Relaxed structures from a DFT study of AlF2 adsorbed on Al/Ir-terminated IrAl(110)

They can include metastable forms and reference structures, such as a clean host or a free molecule. Learned potentials proposed many of the starting structures, and made any amorphous part.

A slab (Al33F2Ir32), relaxed in rev-vdW-DF2 with the first 32 atoms held:
67
Lattice="10.4141 0 0 -3.4714 9.8185 0 0 0 22.5" pbc="T T F"
Ir 0.868 1.227 6
Al 3.471 1.227 6
Ir 6.075 1.227 6
Al 8.678 1.227 6
Al 0 3.682 6
Ir 2.603 3.682 6
Al 5.207 3.682 6
Ir 7.81 3.682 6
Ir -0.868 6.136 6
Al 1.736 6.136 6
Ir 4.339 6.136 6
Al 6.943 6.136 6
Al -1.736 8.591 6
Ir 0.868 8.591 6
Al 3.471 8.591 6
Ir 6.075 8.591 6
Al 0 0 8.126
Ir 2.603 0 8.126
Al 5.207 0 8.126
Ir 7.81 0 8.126
Ir -0.868 2.455 8.126
Al 1.736 2.455 8.126
Ir 4.339 2.455 8.126
Al 6.943 2.455 8.126
Al -1.736 4.909 8.126
Ir 0.868 4.909 8.126
Al 3.471 4.909 8.126
Ir 6.075 4.909 8.126
Ir -2.603 7.364 8.126
Al 0 7.364 8.126
Ir 2.603 7.364 8.126
Al 5.207 7.364 8.126
Ir 0.877 1.222 10.199
Ir 6.071 1.231 10.198
Ir 2.607 3.679 10.194
Ir 7.806 3.684 10.198
Ir -0.877 6.147 10.213
Ir 4.343 6.134 10.194
Ir 0.855 8.596 10.213
Ir 6.083 8.584 10.199
Al 3.477 1.233 10.269
Al 8.676 1.229 10.272
Al -0.003 3.682 10.254
Al 5.206 3.682 10.274
Al 1.731 6.14 10.281
Al 6.939 6.129 10.269
Al -1.729 8.586 10.309
Al 3.47 8.594 10.253
Ir -0.869 2.479 12.265
Ir 4.334 2.453 12.277
Ir 0.864 4.87 12.261
Ir 6.075 4.915 12.277
Ir -2.603 7.375 12.342
Ir 2.64 7.381 12.261
Ir -0.879 9.815 12.341
Ir 4.316 9.811 12.265
Al 10.366 0.034 12.453
Al 6.946 2.452 12.512
Al -1.736 4.938 12.538
Al 3.463 4.915 12.499
Al 1.709 9.809 12.538
Al 1.733 2.425 12.554
Al 5.235 7.376 12.554
Al 0.11 7.286 12.729
Al -1.641 8.525 14.378
F -0.179 7.492 14.616
F -2.273 8.975 15.844

A slab (Al33F2Ir32), relaxed in rev-vdW-DF2 with the first 32 atoms held:
67
Lattice="10.4141 0 0 -3.4714 9.8185 0 0 0 22.5" pbc="T T F"
Ir 0.868 1.227 6
Al 3.471 1.227 6
Ir 6.075 1.227 6
Al 8.678 1.227 6
Al 0 3.682 6
Ir 2.603 3.682 6
Al 5.207 3.682 6
Ir 7.81 3.682 6
Ir -0.868 6.136 6
Al 1.736 6.136 6
Ir 4.339 6.136 6
Al 6.943 6.136 6
Al -1.736 8.591 6
Ir 0.868 8.591 6
Al 3.471 8.591 6
Ir 6.075 8.591 6
Al 0 0 8.126
Ir 2.603 0 8.126
Al 5.207 0 8.126
Ir 7.81 0 8.126
Ir -0.868 2.455 8.126
Al 1.736 2.455 8.126
Ir 4.339 2.455 8.126
Al 6.943 2.455 8.126
Al -1.736 4.909 8.126
Ir 0.868 4.909 8.126
Al 3.471 4.909 8.126
Ir 6.075 4.909 8.126
Ir -2.603 7.364 8.126
Al 0 7.364 8.126
Ir 2.603 7.364 8.126
Al 5.207 7.364 8.126
Ir 0.854 1.232 10.213
Ir 6.083 1.22 10.199
Ir 2.6 3.686 10.198
Ir 7.82 3.676 10.199
Ir -0.864 6.134 10.194
Ir 4.335 6.139 10.198
Ir 0.872 8.588 10.194
Ir 6.066 8.602 10.213
Al 3.47 1.23 10.254
Al 8.685 1.222 10.309
Al 0.006 3.688 10.268
Al 5.204 3.684 10.272
Al 1.735 6.137 10.275
Al 6.94 6.136 10.254
Al -1.74 8.594 10.28
Al 3.468 8.584 10.268
Ir 2.638 0.016 12.261
Ir 7.81 0.011 12.342
Ir 4.315 2.449 12.265
Ir 9.535 2.451 12.342
Ir 0.862 4.906 12.277
Ir 6.072 4.933 12.265
Ir 7.807 7.326 12.261
Ir 2.604 7.371 12.277
Al 1.709 2.444 12.539
Al 6.895 2.488 12.452
Al 3.473 4.908 12.512
Al -0.008 7.369 12.499
Al 5.208 7.393 12.539
Al 5.233 0.013 12.553
Al 8.674 4.88 12.553
Al -3.363 9.741 12.731
Al 8.769 1.161 14.379
F 10.231 0.128 14.619
F 8.134 1.608 15.844
